Relaxed structures from a DFT study of the reaction HCl* → Cl* + H* on Mo(110) precovered with 8.0 Cl per nm²

They can include metastable forms and reference structures, such as a clean host or a free molecule. Learned potentials proposed many of the starting structures, and made any amorphous part.

A slab (Cl9Mo64), relaxed in rev-vdW-DF2 with the first 32 atoms held:
73
Lattice="10.9074 0 0 -3.6358 10.2836 0 0 0 25" pbc="T T F"
Mo 0 0 6
Mo 2.727 0 6
Mo 5.454 0 6
Mo 8.181 0 6
Mo -0.909 2.571 6
Mo 1.818 2.571 6
Mo 4.545 2.571 6
Mo 7.272 2.571 6
Mo -1.818 5.142 6
Mo 0.909 5.142 6
Mo 3.636 5.142 6
Mo 6.363 5.142 6
Mo -2.727 7.713 6
Mo 0 7.713 6
Mo 2.727 7.713 6
Mo 5.454 7.713 6
Mo 0.909 1.285 8.226
Mo 3.636 1.285 8.226
Mo 6.363 1.285 8.226
Mo 9.089 1.285 8.226
Mo 0 3.856 8.226
Mo 2.727 3.856 8.226
Mo 5.454 3.856 8.226
Mo 8.181 3.856 8.226
Mo -0.909 6.427 8.226
Mo 1.818 6.427 8.226
Mo 4.545 6.427 8.226
Mo 7.272 6.427 8.226
Mo -1.818 8.998 8.226
Mo 0.909 8.998 8.226
Mo 3.636 8.998 8.226
Mo 6.363 8.998 8.226
Mo 1.831 2.555 10.426
Mo 7.24 2.584 10.408
Mo 3.635 5.142 10.433
Mo 9.064 5.148 10.439
Mo 5.474 7.708 10.432
Mo 2.721 0.003 10.462
Mo 5.462 -0.001 10.458
Mo 8.169 0.015 10.474
Mo -0.902 2.561 10.455
Mo 4.551 2.57 10.479
Mo 0.915 5.138 10.485
Mo 6.364 5.175 10.479
Mo -2.724 7.712 10.496
Mo -0.002 7.722 10.487
Mo 2.72 7.693 10.501
Mo -3.629 10.278 10.472
Mo 0.022 3.828 12.531
Mo 5.452 3.836 12.546
Mo 3.676 8.981 12.536
Mo 3.659 1.223 12.559
Mo 8.97 1.415 12.57
Mo 8.245 3.86 12.583
Mo 0.91 1.291 12.692
Mo 2.667 3.827 12.691
Mo -0.915 6.42 12.659
Mo 1.863 6.357 12.653
Mo 4.565 6.444 12.693
Mo 7.265 6.456 12.684
Mo -1.811 9.026 12.737
Mo 6.362 9.007 12.663
Mo 0.844 9.06 12.686
Mo 6.386 1.321 12.799
Cl 10.11 0.602 14.527
Cl 0.575 7.236 14.533
Cl 2.51 2.063 14.567
Cl 3.207 5.427 14.59
Cl 8.567 5.371 14.564
Cl 5.961 7.373 14.614
Cl 2.63 9.812 14.596
Cl 5.925 2.852 14.759
Cl -1.908 9.036 15.086
